Relaxed crystal structures

Eu2CdBi2 (Cmc21), relaxed in r2SCAN+rVV10:
{"group": "Cmc2_1", "cell": {"a": 4.859, "b": 17.956, "c": 7.429}, "sites": [["Eu", "4a", 0, 0.0173, 0], ["Eu", "4a", 0, 0.2, 0.3119], ["Cd", "4a", 0, 0.4038, 0.1737], ["Bi", "4a", 0, 0.1759, 0.7826], ["Bi", "4a", 0, 0.4291, 0.7729]]}

EuMg2Bi2 (P-3m1), relaxed in r2SCAN+rVV10:
{"group": "P-3m1", "cell": {"a": 4.773, "c": 7.799}, "sites": [["Eu", "1a", 0, 0, 0], ["Mg", "2d", "1/3", "2/3", 0.628], ["Bi", "2d", "1/3", "2/3", 0.2479]]}

Cs2HfBi2 (Ibam), relaxed in r2SCAN+rVV10:
{"group": "Ibam", "cell": {"a": 15.682, "b": 8.337, "c": 7.302}, "sites": [["Cs", "8j", 0.3497, 0.1512, 0], ["Hf", "4a", 0, 0, 0.25], ["Bi", "8j", 0.1018, 0.1838, 0]]}

Cs2ThBi2 (Ibam), relaxed in r2SCAN+rVV10:
{"group": "Ibam", "cell": {"a": 15.848, "b": 8.651, "c": 7.925}, "sites": [["Cs", "8j", 0.3485, 0.1466, 0], ["Th", "4a", 0, 0, 0.25], ["Bi", "8j", 0.1063, 0.2026, 0]]}
